Relaxed surfaces of GeHgHf2Te2 (P63/mmc)

Miller indices refer to the conventional cell with roughly a = 3.9 Å, c = 24.3 Å. A slab's termination, or an adsorbate's site, needn't be the most stable one. Unless it was free, the lattice is the bulk crystal's, which may come from another functional.

A (0001) slab (2 Ge, 4 Hf, 2 Hg and 4 Te atoms), relaxed in r2SCAN+rVV10 with the first 7 atoms held:
12
Lattice="3.8573 0 0 -1.9287 3.3406 0 0 0 36.8024" pbc="T T F"
Hf 1.929 1.114 12.391
Te 0 2.227 14.2
Hg 0 0 17.001
Te 0 2.227 19.802
Hf 1.929 1.114 21.611
Ge 0 0 23.152
Hf 0 2.227 24.693
Te 1.929 1.114 7.503
Hf 0 2.227 9.305
Ge 0 0 10.853
Te 1.929 1.114 26.497
Hg 0 0 29.418

A (10-12) slab (8 Ge, 16 Hf, 8 Hg and 16 Te atoms), relaxed in r2SCAN+rVV10 with the first 26 atoms held:
48
Lattice="3.8573 0 0 0 25.4945 0 0 0 30.7255" pbc="T T F"
Hg 0 4.185 12.139
Hg 1.929 16.932 12.139
Hf 1.929 8.926 12.272
Te 1.929 1.19 12.48
Hf 0 24.647 13.08
Te 1.929 13.646 13.554
Ge 0 10.121 13.751
Ge 1.929 22.868 13.751
Te 1.929 6.596 13.948
Hf 0 21.089 14.422
Te 1.929 19.052 15.022
Hf 1.929 11.316 15.229
Hg 1.929 3.31 15.363
Hg 0 16.057 15.363
Hf 0 8.05 15.496
Te 0 0.315 15.703
Hf 1.929 23.772 16.304
Te 0 12.77 16.778
Ge 1.929 9.246 16.975
Ge 0 21.993 16.975
Te 0 5.721 17.171
Hf 1.929 20.214 17.645
Te 0 18.176 18.246
Hf 0 10.441 18.453
Hg 0 2.434 18.587
Hg 1.929 15.181 18.587
Te 1.929 9.528 7.198
Te 0 1.556 8.677
Hf 0 9.897 9.156
Hg 1.929 4.42 9.686
Hf 1.929 0 9.969
Ge 0 23.666 10.434
Te 0 7.524 10.608
Ge 1.929 11.177 10.558
Hf 1.929 22.053 11.31
Te 0 19.973 11.676
Hf 0 12.099 12.112
Hf 1.929 7.267 18.614
Te 1.929 24.888 19.049
Hf 0 22.808 19.415
Te 1.929 11.842 20.118
Ge 0 8.189 20.168
Ge 1.929 21.195 20.291
Hf 0 19.367 20.756
Hg 0 14.946 21.04
Hf 1.929 9.469 21.57
Te 1.929 17.811 22.049
Te 0 9.838 23.528

A (10-10) slab (8 Ge, 16 Hf, 8 Hg and 16 Te atoms), relaxed in r2SCAN+rVV10 with the first 24 atoms held:
48
Lattice="3.8573 0 0 0 24.6035 0 0 0 31.7028" pbc="T T F"
Hf 1.929 1.541 13.068
Hf 1.929 10.761 13.068
Te 1.929 15.652 13.068
Te 1.929 21.254 13.068
Ge 0 0 14.181
Hg 0 6.151 14.181
Ge 0 12.302 14.181
Hg 0 18.453 14.181
Te 1.929 3.35 15.295
Te 1.929 8.952 15.295
Hf 1.929 13.843 15.295
Hf 1.929 23.063 15.295
Hf 0 1.541 16.408
Hf 0 10.761 16.408
Te 0 15.652 16.408
Te 0 21.254 16.408
Ge 1.929 0 17.522
Hg 1.929 6.151 17.522
Ge 1.929 12.302 17.522
Hg 1.929 18.453 17.522
Te 0 3.35 18.635
Te 0 8.952 18.635
Hf 0 13.843 18.635
Hf 0 23.063 18.635
Te 1.929 2.634 8.159
Te 1.929 9.668 8.159
Hg 0 6.151 9.045
Hf 0 1.474 9.806
Hf 0 10.827 9.806
Ge 1.929 12.457 10.789
Ge 1.929 24.448 10.789
Hg 1.929 6.151 11.536
Te 0 3.324 11.874
Te 0 8.978 11.874
Hf 0 13.764 12.071
Hf 0 23.141 12.071
Hf 1.929 1.463 19.631
Hf 1.929 10.839 19.631
Te 1.929 15.625 19.829
Te 1.929 21.28 19.829
Hg 0 18.453 20.166
Ge 0 0.155 20.913
Ge 0 12.146 20.913
Hf 1.929 13.776 21.897
Hf 1.929 23.129 21.897
Hg 1.929 18.453 22.658
Te 0 14.936 23.544
Te 0 21.969 23.544

A (21-33) slab (18 Ge, 36 Hf, 18 Hg and 36 Te atoms), relaxed in r2SCAN+rVV10 with the first 45 atoms held:
108
Lattice="10.2056 0 0 0.729 24.8933 0 0 0 27.6666" pbc="T T F"
Te 8.019 2.478 11.639
Hg 5.832 5.311 11.649
Hf 10.206 0.626 11.78
Hf 3.645 9.931 11.935
Hf 1.458 13.041 11.988
Ge 2.916 23.933 11.961
Hf 5.103 22.346 12.143
Hg 9.477 17.661 12.273
Te 7.29 20.494 12.284
Te 8.019 8.015 12.492
Ge 5.832 11.39 12.585
Te 3.645 14.765 12.679
Te 4.374 2.286 12.887
Hg 2.187 5.119 12.897
Hf 6.561 0.434 13.028
Hf 10.206 9.739 13.183
Hf 8.019 12.849 13.236
Ge 9.477 23.741 13.209
Hf 1.458 22.154 13.391
Hg 5.832 17.469 13.521
Te 3.645 20.302 13.532
Te 4.374 7.823 13.74
Ge 2.187 11.198 13.833
Te 10.206 14.573 13.927
Te 0.729 2.094 14.135
Hg 8.748 4.927 14.145
Hf 2.916 0.242 14.276
Hf 6.561 9.547 14.431
Hf 4.374 12.657 14.484
Ge 5.832 23.548 14.457
Hf 8.019 21.961 14.639
Hg 2.187 17.277 14.769
Te 10.206 20.11 14.779
Te 0.729 7.631 14.987
Ge 8.748 11.006 15.081
Te 6.561 14.381 15.175
Te 7.29 1.902 15.383
Hg 5.103 4.734 15.393
Hf 9.477 0.05 15.524
Hf 2.916 9.355 15.679
Hf 0.729 12.465 15.732
Ge 2.187 23.356 15.705
Hf 4.374 21.769 15.887
Hg 8.748 17.085 16.017
Te 6.561 19.917 16.027
Te 2.048 9.826 7.032
Te 8.598 2.411 7.306
Te 4.921 1.22 7.925
Ge 3.473 24.458 7.903
Te 8.045 21.706 8.044
Te 8.51 10.545 8.066
Hf 0.607 1.118 8.312
Hf 4.266 10.555 8.474
Ge 6.369 12.177 8.562
Hf 5.669 23.087 8.656
Hg 8.217 19.107 8.958
Hg 7.626 5.556 9.116
Hf 7.436 0.903 9.394
Te 0.816 14.556 9.359
Ge 10.217 24.164 9.411
Hf 0.849 10.505 9.498
Hg 9.386 16.776 9.502
Hf 8.588 13.188 9.677
Te 4.346 20.862 9.669
Hg 3.369 5.493 9.828
Hf 2.289 22.824 9.782
Te 5.215 8.402 9.872
Ge 2.935 11.973 10.097
Te 1.555 2.704 10.315
Hf 3.626 0.733 10.601
Hf 7.276 10.19 10.769
Ge 6.587 24.126 10.801
Hf 5.17 13.126 10.875
Te 0.736 20.718 10.91
Hf 8.738 22.553 10.892
Te 1.431 8.283 11.072
Hg 9.822 5.41 11.234
Te 7.228 15.007 11.33
Ge 9.506 11.563 11.423
Hg 2.47 17.727 11.369
Hg 2.224 4.825 16.073
Ge 5.094 10.839 16.22
Te 7.251 7.352 16.363
Hf 6.482 24.679 16.612
Te 2.983 13.979 16.687
Te 3.67 1.685 16.77
Hf 9.338 9.227 16.768
Hg 4.616 17.118 16.759
Hf 7.311 12.222 16.876
Ge 8.734 23.329 17.011
Hg 9.649 4.224 17.053
Hf 10.787 21.685 17.056
Ge 1.33 10.415 17.528
Hg 1.341 17.373 17.717
Te 9.383 14.033 17.778
Hf 3.028 24.402 17.852
Hf 6.017 9.238 18.003
Hf 7.41 21.478 18.1
Te 10.203 0.9 18.299
Hf 3.524 11.655 18.276
Te 3.523 8.229 18.408
Te 3.106 21.311 18.537
Ge 5.263 23.008 18.501
Ge 8.233 10.202 19.142
Te 9.605 20.202 19.149
Hf 10.288 11.862 19.189
Te 6.13 11.901 19.579
Te 2.308 12.333 20.715

A (10-13) slab (8 Ge, 16 Hf, 8 Hg and 16 Te atoms), relaxed in r2SCAN+rVV10 with the first 27 atoms held:
48
Lattice="3.8573 0 0 1.9287 26.5662 0 0 0 30.9336" pbc="T T F"
Hf 1.929 7.865 12.307
Hf 3.857 11.14 12.439
Ge 3.857 22.786 12.373
Hf 1.929 20.939 12.823
Hg 1.929 15.829 13.146
Te 3.857 18.843 13.172
Te 1.929 5.35 13.687
Ge 3.857 8.873 13.92
Te 1.929 12.395 14.152
Hg 1.929 1.916 14.693
Te 1.929 25.468 14.668
Hf 3.857 23.373 15.017
Hf 3.857 6.605 15.401
Hf 1.929 9.88 15.532
Ge 1.929 21.526 15.467
Hf 3.857 19.678 15.917
Hg 3.857 14.569 16.24
Te 1.929 17.583 16.266
Te 3.857 4.09 16.781
Ge 1.929 7.612 17.014
Te 3.857 11.135 17.246
Hg 3.857 0.656 17.787
Te 3.857 24.208 17.762
Hf 1.929 22.113 18.111
Hf 1.929 5.345 18.495
Hf 3.857 8.619 18.626
Ge 3.857 20.265 18.561
Te 1.929 9.06 7.333
Te 3.857 0.975 7.83
Hf 3.857 25.818 8.899
Ge 1.929 23.945 9.169
Hf 3.857 9.188 9.316
Hg 1.929 3.534 9.762
Hf 3.857 22.233 9.853
Te 1.929 20.116 9.972
Te 3.857 6.662 10.493
Hg 3.857 16.438 10.58
Ge 1.929 10.326 10.839
Te 1.929 0.152 11.521
Hf 1.929 24.611 11.915
Hg 3.857 2.948 12.173
Hg 1.929 13.963 18.679
Hf 1.929 18.422 18.902
Te 3.857 16.737 20.016
Ge 3.857 6.154 20.092
Te 1.929 9.821 20.442
Hf 1.929 7.296 21.615
Te 3.857 7.382 23.6

A (10-13) slab (12 Ge, 24 Hf, 12 Hg and 24 Te atoms), relaxed in r2SCAN+rVV10 with the first 27 atoms held:
72
Lattice="3.8573 0 0 1.9287 26.5662 0 0 0 37.1211" pbc="T T F"
Hf 3.857 6.605 15.401
Hf 1.929 9.88 15.532
Ge 1.929 21.526 15.467
Hf 3.857 19.678 15.917
Hg 3.857 14.569 16.24
Te 1.929 17.583 16.266
Te 3.857 4.09 16.781
Ge 1.929 7.612 17.014
Te 3.857 11.135 17.246
Hg 3.857 0.656 17.787
Te 3.857 24.208 17.762
Hf 1.929 22.113 18.111
Hf 1.929 5.345 18.495
Hf 3.857 8.619 18.626
Ge 3.857 20.265 18.561
Hf 1.929 18.418 19.01
Hg 1.929 13.309 19.334
Te 3.857 16.323 19.359
Te 1.929 2.83 19.875
Ge 3.857 6.352 20.107
Te 1.929 9.875 20.34
Te 1.929 22.948 20.855
Hg 3.857 25.962 20.881
Hf 3.857 20.852 21.204
Hf 3.857 4.085 21.589
Hf 1.929 7.359 21.72
Ge 1.929 19.005 21.654
Te 1.929 9.235 7.323
Te 3.857 0.989 7.853
Hf 3.857 25.829 8.907
Ge 1.929 23.952 9.175
Hf 3.857 9.28 9.316
Hf 3.857 22.249 9.88
Te 1.929 20.138 9.966
Hg 1.929 3.509 10.101
Te 3.857 6.735 10.441
Ge 1.929 10.375 10.867
Te 1.929 0.128 11.537
Hg 3.857 13.875 11.482
Hf 1.929 24.578 11.925
Hf 1.929 7.936 12.263
Ge 3.857 22.763 12.425
Hg 3.857 2.825 12.54
Hf 3.857 11.098 12.526
Hf 1.929 20.901 12.827
Hg 1.929 15.807 13.137
Te 3.857 18.817 13.158
Te 1.929 5.43 13.634
Ge 3.857 8.862 13.921
Te 1.929 12.438 14.186
Te 1.929 25.449 14.643
Hg 1.929 1.83 14.897
Hf 3.857 23.354 15.041
Hg 3.857 12.273 21.84
Hf 3.857 17.172 22.095
Te 1.929 15.061 22.484
Te 3.857 1.536 23.056
Ge 1.929 5.141 23.198
Te 3.857 8.598 23.463
Hg 1.929 24.712 23.793
Te 3.857 21.606 24.071
Hg 1.929 11.628 24.235
Hf 1.929 19.499 24.188
Hf 1.929 2.968 24.605
Hf 3.857 6.114 24.848
Ge 3.857 17.785 24.868
Hf 1.929 15.912 25.119
Te 3.857 14.153 26.133
Ge 3.857 3.681 26.268
Te 1.929 7.31 26.667
Hf 1.929 4.779 27.816
Te 3.857 4.854 29.811

A (20-23) slab (14 Ge, 28 Hf, 14 Hg and 28 Te atoms), relaxed in r2SCAN+rVV10 with the first 45 atoms held:
84
Lattice="3.8573 0 0 1.9287 50.2171 0 0 0 30.535" pbc="T T F"
Hf 1.929 34.875 12.239
Te 3.857 7.883 12.423
Hg 3.857 30.136 12.41
Te 3.857 20.382 12.696
Ge 1.929 48.884 12.819
Te 1.929 27.169 12.942
Hg 1.929 17.415 13.228
Te 1.929 39.667 13.215
Hf 3.857 12.675 13.4
Ge 3.857 36.163 13.638
Hf 3.857 47.152 13.603
Hf 3.857 25.174 13.672
Hf 1.929 9.433 13.876
Hg 3.857 4.694 14.047
Te 1.929 32.658 14.06
Te 1.929 45.157 14.333
Ge 1.929 23.442 14.456
Te 1.929 1.727 14.579
Te 1.929 14.226 14.852
Hg 3.857 42.19 14.865
Hf 1.929 37.451 15.036
Hf 3.857 21.71 15.239
Ge 3.857 10.721 15.274
Hf 1.929 49.949 15.309
Hf 3.857 34.208 15.512
Te 1.929 7.216 15.697
Hg 1.929 29.469 15.683
Te 1.929 19.715 15.97
Ge 3.857 48.217 16.093
Te 3.857 26.502 16.216
Hg 3.857 16.748 16.502
Te 3.857 39.001 16.488
Hf 1.929 12.009 16.673
Hf 1.929 24.507 16.946
Ge 1.929 35.496 16.911
Hf 1.929 46.485 16.876
Hf 3.857 8.767 17.149
Hg 1.929 4.027 17.32
Te 3.857 31.991 17.333
Te 3.857 44.49 17.606
Ge 3.857 22.775 17.729
Te 3.857 1.06 17.852
Te 3.857 13.559 18.125
Hg 1.929 41.523 18.138
Hf 3.857 36.784 18.31
Te 1.929 35.15 7.137
Te 1.929 2.596 7.522
Hg 3.857 5.779 8.775
Hf 3.857 1.078 8.855
Te 1.929 9.224 8.901
Te 3.857 27.207 9.1
Hf 3.857 35.64 9.068
Ge 3.857 49.49 9.452
Hg 1.929 30.189 9.925
Ge 1.929 37.01 10.383
Hf 1.929 47.928 10.427
Hf 1.929 25.786 10.525
Hf 3.857 10.086 10.721
Te 3.857 33.367 10.671
Te 3.857 45.872 10.929
Ge 3.857 23.985 11.124
Hg 1.929 5.275 11.184
Te 3.857 2.415 11.282
Hg 1.929 42.872 11.789
Hf 3.857 38.03 11.875
Hf 1.929 0.4 12.041
Ge 1.929 11.546 11.953
Hf 1.929 22.442 12.1
Hf 1.929 21.029 18.406
Hf 3.857 49.228 18.448
Ge 1.929 9.888 18.561
Hf 1.929 33.632 18.675
Hg 1.929 16.68 19.008
Ge 1.929 47.681 19.435
Hf 3.857 11.332 19.814
Te 3.857 19.644 19.862
Te 1.929 38.293 19.878
Hf 3.857 45.878 20.02
Ge 3.857 34.65 20.166
Hg 3.857 41.474 20.611
Te 1.929 44.432 21.428
Hf 1.929 36.021 21.481
Te 1.929 11.869 21.729
Te 3.857 36.506 23.412

A (20-23) slab (14 Ge, 28 Hf, 14 Hg and 28 Te atoms), relaxed in r2SCAN+rVV10 with the first 45 atoms held:
84
Lattice="3.8573 0 0 1.9287 50.2171 0 0 0 30.5216" pbc="T T F"
Hf 1.929 9.433 12.225
Hg 3.857 4.694 12.397
Te 1.929 32.658 12.41
Te 1.929 45.157 12.683
Ge 1.929 23.442 12.806
Te 1.929 1.727 12.929
Te 1.929 14.226 13.202
Hg 3.857 42.19 13.215
Hf 1.929 37.451 13.386
Ge 3.857 10.721 13.624
Hf 3.857 21.71 13.589
Hf 1.929 49.949 13.659
Hf 3.857 34.208 13.862
Te 1.929 7.216 14.047
Hg 1.929 29.469 14.033
Te 1.929 19.715 14.319
Ge 3.857 48.217 14.442
Te 3.857 26.502 14.565
Te 3.857 39.001 14.838
Hg 3.857 16.748 14.852
Hf 1.929 12.009 15.023
Hf 1.929 46.485 15.226
Hf 1.929 24.507 15.296
Ge 1.929 35.496 15.261
Hf 3.857 8.767 15.499
Hg 1.929 4.027 15.67
Te 3.857 31.991 15.683
Te 3.857 44.49 15.956
Ge 3.857 22.775 16.079
Te 3.857 1.06 16.202
Te 3.857 13.559 16.475
Hg 1.929 41.523 16.488
Hf 3.857 36.784 16.659
Ge 1.929 10.054 16.897
Hf 1.929 21.043 16.863
Hf 3.857 49.283 16.932
Hf 1.929 33.542 17.136
Te 3.857 6.55 17.32
Hg 3.857 28.802 17.307
Te 3.857 19.048 17.593
Ge 1.929 47.55 17.716
Te 1.929 25.835 17.839
Hg 1.929 16.081 18.125
Te 1.929 38.334 18.112
Hf 3.857 11.342 18.296
Te 1.929 9.702 7.123
Te 3.857 27.236 7.419
Hf 1.929 25.831 8.847
Te 3.857 34.11 8.862
Te 3.857 1.758 9.08
Hf 3.857 10.196 9.054
Ge 3.857 24.027 9.461
Hg 1.929 4.751 9.91
Ge 1.929 11.566 10.369
Hf 1.929 22.47 10.421
Hg 3.857 30.251 10.356
Hf 1.929 0.347 10.512
Te 3.857 7.923 10.659
Hf 1.929 34.866 10.717
Te 3.857 20.416 10.924
Ge 1.929 48.761 11.11
Te 1.929 27.221 11.248
Hg 1.929 17.426 11.775
Hf 3.857 12.587 11.859
Hg 1.929 40.006 11.942
Hf 3.857 25.196 12.025
Ge 3.857 36.317 11.952
Hf 3.857 47.222 12.086
Hf 3.857 23.788 18.438
Hf 3.857 45.807 18.394
Ge 3.857 34.659 18.556
Hf 1.929 8.187 18.66
Hg 3.857 3.385 18.843
Hg 3.857 41.456 18.983
Ge 1.929 22.24 19.413
Hf 1.929 36.107 19.802
Te 1.929 44.417 19.849
Te 1.929 12.85 19.865
Hf 3.857 20.426 20.013
Ge 3.857 9.203 20.15
Te 1.929 19.016 21.434
Hf 1.929 10.572 21.465
Te 3.857 36.687 21.709
Te 3.857 11.016 23.405

A (10-11) slab (8 Ge, 16 Hf, 8 Hg and 16 Te atoms), relaxed in r2SCAN+rVV10 with the first 28 atoms held:
48
Lattice="3.8573 0 0 1.9287 24.8292 0 0 0 31.7257" pbc="T T F"
Te 3.857 8.271 12.29
Hf 1.929 0.778 12.397
Hg 1.929 17.835 12.465
Hf 3.857 13.118 12.948
Ge 1.929 23.93 13.293
Hf 1.929 9.914 13.637
Hg 3.857 5.196 14.12
Hf 3.857 22.254 14.189
Te 1.929 14.76 14.295
Te 1.929 2.271 14.847
Ge 3.857 11.291 14.948
Te 1.929 20.311 15.049
Te 1.929 7.822 15.601
Hf 3.857 0.328 15.707
Hg 3.857 17.386 15.775
Hf 1.929 12.668 16.259
Ge 3.857 23.481 16.603
Hf 3.857 9.464 16.947
Hg 1.929 4.747 17.431
Hf 1.929 21.804 17.499
Te 3.857 14.311 17.605
Te 3.857 1.821 18.157
Ge 1.929 10.842 18.258
Te 3.857 19.862 18.359
Te 3.857 7.372 18.911
Hf 3.857 24.708 19.017
Hg 1.929 16.936 19.086
Hf 3.857 12.219 19.569
Te 1.929 2.654 7.726
Te 1.929 9.383 8.686
Hg 3.857 5.897 8.94
Hf 3.857 1.237 9.165
Ge 3.857 24.311 9.889
Hf 3.857 10.36 10.444
Hf 1.929 22.823 10.965
Hg 1.929 5.569 11.385
Te 3.857 2.732 11.498
Ge 1.929 11.904 11.574
Te 3.857 20.804 11.606
Ge 1.929 23.181 20.014
Hf 1.929 9.099 20.143
Hf 3.857 21.404 20.684
Te 1.929 13.829 21.032
Ge 3.857 10.213 21.562
Hg 3.857 17.043 21.56
Te 1.929 20.052 22.176
Hf 1.929 11.669 22.783
Te 3.857 12.28 24.68

A (20-21) slab (14 Ge, 28 Hf, 14 Hg and 28 Te atoms), relaxed in r2SCAN+rVV10 with the first 44 atoms held:
84
Lattice="3.8573 0 0 1.9287 49.3202 0 0 0 30.2757" pbc="T T F"
Hf 3.857 22.708 12.168
Hf 1.929 10.359 12.446
Hg 1.929 42.731 12.411
Te 3.857 27.587 12.499
Te 1.929 15.239 12.777
Ge 1.929 48.868 12.828
Te 3.857 33.177 12.879
Hg 3.857 5.684 13.245
Te 1.929 20.828 13.157
Hf 3.857 38.056 13.21
Hf 1.929 25.707 13.488
Ge 3.857 11.821 13.661
Hf 3.857 47.255 13.835
Hg 3.857 17.958 14.078
Hf 1.929 34.906 14.112
Te 1.929 2.814 14.166
Te 1.929 39.785 14.444
Te 1.929 8.403 14.545
Ge 3.857 24.094 14.494
Te 1.929 45.375 14.823
Hf 1.929 13.283 14.876
Hg 3.857 30.231 14.911
Hf 3.857 0.934 15.154
Ge 3.857 36.368 15.328
Hf 1.929 22.482 15.501
Hg 3.857 42.505 15.744
Hf 3.857 10.133 15.779
Te 1.929 27.361 15.832
Te 3.857 15.012 16.11
Te 1.929 32.95 16.212
Ge 3.857 48.641 16.161
Te 3.857 20.601 16.489
Hf 1.929 37.83 16.543
Hg 1.929 5.458 16.577
Hf 3.857 25.481 16.821
Ge 1.929 11.595 16.994
Hf 1.929 47.029 17.167
Hg 1.929 17.731 17.411
Hf 3.857 34.68 17.445
Te 3.857 2.588 17.499
Ge 1.929 23.868 17.827
Te 3.857 39.559 17.776
Te 3.857 8.177 17.878
Te 3.857 45.148 18.156
Te 1.929 2.569 6.972
Te 1.929 9.705 7.454
Hf 3.857 1.381 8.586
Te 1.929 27.116 8.691
Hf 3.857 10.641 9.22
Te 1.929 34.153 9.163
Ge 3.857 48.994 9.434
Hg 1.929 5.947 9.51
Ge 1.929 12.21 10.305
Hf 3.857 25.903 10.278
Hf 1.929 47.586 10.593
Te 3.857 3.082 10.778
Hg 1.929 18.178 10.85
Hf 3.857 35.14 10.905
Te 3.857 8.631 11.137
Ge 1.929 24.173 11.093
Hg 1.929 30.484 11.232
Te 3.857 45.604 11.357
Hg 3.857 40.409 11.456
Hf 3.857 13.429 11.657
Hf 1.929 1.18 11.817
Ge 1.929 36.738 11.946
Hg 1.929 30.017 18.141
Hf 3.857 13.067 18.221
Hf 1.929 0.641 18.365
Hf 3.857 22.214 18.739
Ge 1.929 35.978 18.719
Hf 1.929 9.978 18.99
Hg 1.929 42.257 19.388
Ge 1.929 48.56 19.536
Te 1.929 14.765 19.572
Hf 3.857 37.59 19.749
Hg 3.857 5.237 19.833
Ge 3.857 11.186 20.331
Te 1.929 20.995 20.323
Hf 3.857 46.84 20.366
Hf 1.929 12.715 21.458
Te 1.929 38.591 21.48
Te 1.929 45.633 21.962
Te 3.857 13.417 23.322

A (20-21) slab (14 Ge, 28 Hf, 14 Hg and 28 Te atoms), relaxed in r2SCAN+rVV10 with the first 51 atoms held:
84
Lattice="3.8573 0 0 1.9287 49.3202 0 0 0 31.197" pbc="T T F"
Te 3.857 8.63 12.134
Ge 1.929 24.321 12.083
Te 3.857 45.601 12.411
Hf 3.857 13.509 12.465
Hg 1.929 30.457 12.499
Hf 1.929 1.16 12.743
Ge 1.929 36.594 12.916
Hf 3.857 22.708 13.089
Hg 1.929 42.731 13.333
Hf 1.929 10.359 13.367
Te 3.857 27.587 13.421
Te 1.929 15.239 13.698
Ge 1.929 48.868 13.749
Te 3.857 33.177 13.8
Te 1.929 20.828 14.078
Hf 3.857 38.056 14.131
Hg 3.857 5.684 14.166
Hf 1.929 25.707 14.409
Ge 3.857 11.821 14.582
Hf 3.857 47.255 14.756
Hg 3.857 17.958 14.999
Hf 1.929 34.906 15.033
Te 1.929 2.814 15.087
Ge 3.857 24.094 15.416
Te 1.929 39.785 15.365
Te 1.929 8.403 15.466
Te 1.929 45.375 15.744
Hf 1.929 13.283 15.798
Hg 3.857 30.231 15.832
Hf 3.857 0.934 16.075
Ge 3.857 36.368 16.249
Hf 1.929 22.482 16.422
Hf 3.857 10.133 16.7
Hg 3.857 42.505 16.665
Te 1.929 27.361 16.753
Te 3.857 15.012 17.031
Te 1.929 32.95 17.133
Ge 3.857 48.641 17.082
Te 3.857 20.601 17.411
Hg 1.929 5.458 17.499
Hf 1.929 37.83 17.464
Hf 3.857 25.481 17.742
Ge 1.929 11.595 17.915
Hf 1.929 47.029 18.089
Hg 1.929 17.731 18.332
Te 3.857 2.588 18.42
Hf 3.857 34.68 18.366
Ge 1.929 23.868 18.748
Te 3.857 39.559 18.698
Te 3.857 8.177 18.799
Te 3.857 45.148 19.077
Te 1.929 2.594 7.923
Te 1.929 9.508 8.457
Hg 3.857 6.025 8.987
Hf 3.857 1.323 9.487
Te 1.929 27.263 9.631
Hg 3.857 30.631 10.045
Te 1.929 34.013 10.085
Hf 3.857 10.59 10.151
Ge 3.857 48.949 10.355
Ge 1.929 12.206 11.177
Hf 3.857 25.979 11.173
Hg 1.929 5.86 11.469
Hf 1.929 47.553 11.543
Te 3.857 3.024 11.679
Hf 3.857 35.074 11.792
Hf 3.857 13.055 19.144
Hf 1.929 0.631 19.288
Hg 1.929 42.319 19.548
Ge 1.929 35.99 19.641
Hf 3.857 22.227 19.653
Hf 1.929 9.982 19.913
Te 1.929 14.758 20.492
Ge 1.929 48.544 20.477
Hf 3.857 37.601 20.678
Hg 3.857 17.962 20.816
Ge 3.857 11.185 21.258
Te 1.929 21.019 21.257
Hf 3.857 46.821 21.298
Hg 3.857 42.164 22.016
Hf 1.929 12.717 22.382
Te 1.929 38.666 22.379
Te 1.929 45.511 22.831
Te 3.857 13.452 24.234
